Relaxed structures: Zn0.25Cd0.75Se/Cd0.625Mg0.375Se on Zn0.25Cd0.75Se(001)

Each layer is strained to the substrate's lattice, and an alloy is one quasirandom cell.

Bulk Cd0.625Mg0.375Se, strained in its (001) plane (10 Cd, 6 Mg and 16 Se atoms), relaxed in r2SCAN+rVV10:
32
Lattice="8.4825 0 0 0 8.4825 0 0 0 12.2242" pbc="T T T"
Cd 4.251 0.001 0.709
Cd 8.477 -0.001 0.729
Mg 4.24 4.242 0.76
Cd 8.469 4.24 0.752
Se 2.126 -0.001 2.286
Se 2.163 4.241 2.253
Se 6.304 4.24 2.267
Se 6.36 8.481 2.304
Cd 6.345 2.13 3.85
Cd 2.131 6.352 3.85
Cd 6.344 6.35 3.85
Cd 2.131 2.129 3.85
Se 4.242 2.12 5.45
Se 8.476 2.167 5.403
Se 8.476 6.315 5.403
Se 4.241 6.363 5.45
Mg 4.263 0.001 6.89
Cd 8.454 0 6.923
Mg 4.261 4.242 6.89
Mg 8.459 4.241 6.902
Se 2.123 4.24 8.305
Se 2.18 -0.001 8.377
Se 6.358 4.243 8.392
Se 6.295 0.002 8.466
Cd 2.147 2.144 9.919
Mg 6.351 2.147 9.888
Cd 2.148 6.337 9.918
Mg 6.353 6.34 9.888
Se 8.434 2.126 11.386
Se 4.305 2.189 11.447
Se 4.306 6.295 11.446
Se 8.436 6.355 11.387

A superlattice of the two layers (34 Cd, 7 Mg, 48 Se and 7 Zn atoms), relaxed in r2SCAN:
96
Lattice="8.4825 0 0 0 8.4825 0 0 0 36.3137" pbc="T T T"
Cd 0.064 4.245 0.763
Cd 4.168 4.246 0.78
Zn 0.061 8.475 0.782
Cd 4.179 8.475 0.794
Se 6.473 8.462 2.126
Se 6.36 4.259 2.222
Se 2.01 8.476 2.337
Se 2.113 4.245 2.435
Zn 2.094 2.099 3.708
Cd 6.371 2.091 3.695
Zn 2.095 6.381 3.72
Cd 6.373 6.389 3.762
Se 0.104 2.12 5.136
Se 4.124 2.108 5.102
Se 0.125 6.359 5.188
Se 4.106 6.366 5.155
Cd 0.062 0.022 6.723
Cd 4.174 0.02 6.715
Cd 0.055 4.216 6.733
Cd 4.167 4.213 6.721
Se 6.359 0.001 8.196
Se 6.359 4.242 8.229
Se 2.118 0.111 8.365
Se 2.104 4.115 8.397
Zn 2.099 2.093 9.816
Cd 6.393 2.104 9.799
Cd 2.1 6.369 9.788
Cd 6.4 6.381 9.795
Se 4.127 2.115 11.191
Se 0.123 2.002 11.297
Se 4.24 6.36 11.304
Se 0.02 6.48 11.408
Zn 0.074 0.03 12.81
Cd 4.169 0.032 12.813
Cd 0.066 4.209 12.777
Cd 4.148 4.203 12.802
Se 6.472 0.038 14.13
Se 6.354 4.218 14.226
Se 2.015 0.016 14.372
Se 2.1 4.235 14.465
Zn 2.095 6.388 15.727
Cd 6.366 6.398 15.693
Zn 2.093 2.105 15.758
Cd 6.366 2.096 15.77
Se 4.125 6.342 17.133
Se 0.106 2.117 17.194
Se 4.114 2.148 17.171
Se 0.096 6.372 17.155
Mg 4.181 4.256 18.641
Cd 0.045 4.257 18.74
Cd 0.046 8.472 18.748
Cd 4.178 8.474 18.698
Se 6.277 4.248 20.134
Se 6.341 8.481 20.224
Se 2.199 4.251 20.261
Se 2.127 8.479 20.354
Cd 6.332 2.152 21.756
Cd 6.332 6.335 21.765
Cd 2.138 2.154 21.869
Cd 2.138 6.335 21.883
Se 4.275 2.127 23.423
Se 8.441 2.183 23.358
Se 8.44 6.303 23.367
Se 4.276 6.359 23.432
Mg 4.274 0.004 24.853
Cd 8.442 0.005 24.871
Mg 4.279 4.241 24.865
Mg 8.446 4.241 24.877
Se 2.127 4.241 26.246
Se 2.181 0.002 26.318
Se 6.292 0.002 26.432
Se 6.358 4.241 26.366
Mg 6.341 2.143 27.846
Mg 6.341 6.341 27.846
Cd 2.16 2.148 27.866
Cd 2.16 6.336 27.866
Se 8.432 2.135 29.312
Se 8.432 6.347 29.312
Se 4.312 2.205 29.409
Se 4.312 6.278 29.41
Cd 4.28 0.001 30.874
Cd 8.46 0 30.86
Cd 8.454 4.241 30.911
Mg 4.269 4.241 30.974
Se 2.12 0.003 32.389
Se 2.146 4.238 32.415
Se 6.38 0 32.478
Se 6.34 4.239 32.501
Cd 2.099 2.105 33.98
Cd 2.098 6.377 33.969
Cd 6.408 2.104 34.076
Cd 6.409 6.375 34.071
Se 4.217 2.117 35.546
Se 4.215 6.363 35.533
Se 0.054 6.475 35.643
Se 0.051 2.006 35.654
